Relaxed structures from a DFT study of these cases:
- tricarbonyl(trimethylenemethane)ruthenium adsorbed on a full inhibitor layer of 1,3-dimethylimidazol-2-ylidene (bound by IMe → C5H7N2* + ½ H2; 3.8 per nm²) on bare Ru(0001)
- the reaction Ru(tmm)(CO)3 → Ru(tmm)(CO)2* + CO* (Ru(tmm)(CO)3 = tricarbonyl(trimethylenemethane)ruthenium) at a full inhibitor layer of 1,3-dimethylimidazol-2-ylidene (bound by IMe → C5H7N2* + ½ H2; 3.8 per nm²) on bare Ru(0001)
- the reaction Ru(tmm)(CO)3 → C7H5O3Ru* + H* (by C-H scission; Ru(tmm)(CO)3 = tricarbonyl(trimethylenemethane)ruthenium) at a full inhibitor layer of 1,3-dimethylimidazol-2-ylidene (bound by IMe → C5H7N2* + ½ H2; 3.8 per nm²) on bare Ru(0001)
- the reaction [C5H7N2]* + Ru(tmm)(CO)3 → [C5H7N2]Ru(tmm)(CO)2* + CO (Ru(tmm)(CO)3 = tricarbonyl(trimethylenemethane)ruthenium) at a full inhibitor layer of 1,3-dimethylimidazol-2-ylidene (bound by IMe → C5H7N2* + ½ H2; 3.8 per nm²) on bare Ru(0001)
- tricarbonyl(trimethylenemethane)ruthenium adsorbed on a full inhibitor layer of 1,3-dimethylimidazol-2-ylidene (bound by IMe → C5H7N2* + ½ H2; 3.8 per nm²), less one molecule per cell, on bare Ru(0001)
- the reaction Ru(tmm)(CO)3 → C7H5O3Ru* + H* (by C-H scission; Ru(tmm)(CO)3 = tricarbonyl(trimethylenemethane)ruthenium) at a full inhibitor layer of 1,3-dimethylimidazol-2-ylidene (bound by IMe → C5H7N2* + ½ H2; 3.8 per nm²), less one molecule per cell, on bare Ru(0001)
- the reaction [C5H7N2]* + Ru(tmm)(CO)3 → [C5H7N2]Ru(tmm)(CO)2* + CO (Ru(tmm)(CO)3 = tricarbonyl(trimethylenemethane)ruthenium) at a full inhibitor layer of 1,3-dimethylimidazol-2-ylidene (bound by IMe → C5H7N2* + ½ H2; 3.8 per nm²), less one molecule per cell, on bare Ru(0001)

They can include metastable forms and reference structures, such as a clean host or a free molecule. Learned potentials proposed many of the starting structures, and made any amorphous part.

A slab (C31H41N10O2Ru101), relaxed in r2SCAN+rVV10 with the first 50 atoms held:
185
Lattice="13.485 0 0 -6.7425 11.6784 0 0 0 30" pbc="T T F"
Ru 0 1.557 6
Ru 2.697 1.557 6
Ru 5.394 1.557 6
Ru 8.091 1.557 6
Ru 10.788 1.557 6
Ru -1.349 3.893 6
Ru 1.348 3.893 6
Ru 4.045 3.893 6
Ru 6.742 3.893 6
Ru 9.439 3.893 6
Ru -2.697 6.229 6
Ru 0 6.229 6
Ru 2.697 6.229 6
Ru 5.394 6.229 6
Ru 8.091 6.229 6
Ru -4.046 8.564 6
Ru -1.349 8.564 6
Ru 1.348 8.564 6
Ru 4.045 8.564 6
Ru 6.742 8.564 6
Ru -5.394 10.9 6
Ru -2.697 10.9 6
Ru 0 10.9 6
Ru 2.697 10.9 6
Ru 5.394 10.9 6
Ru 1.348 0.779 8.126
Ru 4.045 0.779 8.126
Ru 6.742 0.779 8.126
Ru 9.439 0.779 8.126
Ru 12.136 0.779 8.126
Ru 0 3.114 8.126
Ru 2.697 3.114 8.126
Ru 5.394 3.114 8.126
Ru 8.091 3.114 8.126
Ru 10.788 3.114 8.126
Ru -1.349 5.45 8.126
Ru 1.348 5.45 8.126
Ru 4.045 5.45 8.126
Ru 6.742 5.45 8.126
Ru 9.439 5.45 8.126
Ru -2.697 7.786 8.126
Ru 0 7.786 8.126
Ru 2.697 7.786 8.126
Ru 5.394 7.786 8.126
Ru 8.091 7.786 8.126
Ru -4.046 10.121 8.126
Ru -1.349 10.121 8.126
Ru 1.348 10.121 8.126
Ru 4.045 10.121 8.126
Ru 6.742 10.121 8.126
Ru 8.087 1.549 10.231
Ru -0.005 1.564 10.247
Ru 10.795 1.57 10.241
Ru -1.354 3.894 10.227
Ru 1.344 3.904 10.227
Ru 4.047 3.899 10.249
Ru 6.729 3.895 10.245
Ru 5.39 6.217 10.235
Ru 4.039 8.543 10.241
Ru -1.346 8.569 10.241
Ru 6.747 8.563 10.229
Ru -5.385 10.903 10.242
Ru -2.69 10.9 10.236
Ru 2.685 10.904 10.246
Ru 5.388 10.9 10.247
Ru 2.696 1.554 10.251
Ru 5.396 1.553 10.252
Ru 9.462 3.897 10.264
Ru -2.683 6.217 10.253
Ru -0.013 6.199 10.284
Ru 2.709 6.214 10.252
Ru 8.093 6.221 10.251
Ru -4.037 8.57 10.253
Ru 1.338 8.562 10.256
Ru 0.008 10.905 10.261
Ru 12.193 0.742 12.319
Ru 1.381 0.811 12.259
Ru 4.045 0.796 12.278
Ru 9.465 0.805 12.305
Ru 2.716 3.104 12.268
Ru 5.378 3.118 12.276
Ru 8.099 3.141 12.269
Ru 10.783 3.126 12.3
Ru 1.366 5.433 12.296
Ru 6.768 5.423 12.28
Ru 9.417 5.403 12.291
Ru -2.682 7.797 12.287
Ru 0.01 7.784 12.272
Ru 2.7 7.753 12.261
Ru 5.377 7.814 12.303
Ru 8.085 7.77 12.288
Ru -1.314 10.125 12.34
Ru 4.049 10.107 12.263
Ru 6.75 10.107 12.254
Ru 6.719 0.811 12.391
Ru 0.005 3.094 12.396
Ru -4.076 10.133 12.394
Ru 1.42 10.084 12.394
Ru 4.1 5.439 12.505
Ru -1.357 5.455 12.62
C -1.904 6.347 14.238
C 12.829 0.426 14.349
C 6.46 0.72 14.427
C 9.589 0.798 14.392
C -0.035 2.834 14.376
O -2.384 7.485 14.39
C 8.215 7.608 14.375
C 5.082 8.118 14.378
C -4.46 9.97 14.416
C 2.063 10.106 14.384
H 2.124 4.405 14.539
H 0.777 5.572 14.508
C 4.455 5.685 14.538
C -1.13 10.047 14.454
H -6.536 11.422 14.458
H 7.957 3.095 14.606
H 9.063 6.969 14.596
H 2.365 7.281 14.565
H 4.242 8.789 14.601
H 3.879 0.512 14.69
H 10.573 1.129 14.7
H 3.986 3.052 14.657
H 8.876 1.478 14.835
H 6.285 3.577 14.777
H 7.335 7.162 14.841
H 5.961 8.592 14.821
H -0.468 9.243 14.774
H 2.266 1.198 14.911
H 0.656 7.655 14.866
H -2.108 9.816 14.871
H 5.283 11.629 14.923
N -0.285 1.67 15.031
N -5.006 8.88 15.034
N 2.62 11.185 15.007
H 9.795 3.312 15.128
C 1.28 4.803 15.107
N 4.847 6.874 15.107
N -0.662 11.272 15.094
C 3 0.512 15.342
C 7.078 3.003 15.258
C 1.67 7.787 15.251
N 6.706 1.623 15.437
N 0.326 3.739 15.41
N 2.005 9.172 15.395
N -4.269 10.856 15.454
N 4.344 4.851 15.643
C 3.991 3.451 15.68
H 9.133 5.54 15.733
Ru -1.621 5.085 15.904
C 10.483 3.316 15.959
H 1.619 5.241 16.044
H 3.005 3.306 16.125
H 11.001 2.394 16.182
H 7.33 3.441 16.225
H 1.741 7.323 16.232
H 3.293 0.853 16.335
H 4.718 2.903 16.277
C 2.885 10.941 16.333
C 0.03 1.761 16.379
C -5.144 9.076 16.388
C 9.857 5.549 16.538
C 4.959 6.786 16.474
C -0.624 11.448 16.456
C 0.446 3.018 16.617
C 2.503 9.667 16.579
C 6.513 1.047 16.678
C -0.889 6.587 16.697
C -4.688 10.323 16.655
C 4.647 5.515 16.814
H 10.036 0.025 16.974
H -0.102 0.922 17.041
C 10.325 4.272 16.999
H 7.955 8.305 17.032
H 5.255 7.633 17.069
H -0.868 10.645 17.133
H 9.782 6.378 17.234
O -0.622 7.503 17.364
H 0.735 3.514 17.528
H 2.528 9.07 17.474
H 6.701 1.588 17.59
H -4.607 10.87 17.578
H 4.632 5.016 17.768
C -2.132 4.33 17.978
H -1.616 3.418 18.254
H -2.159 5.116 18.723
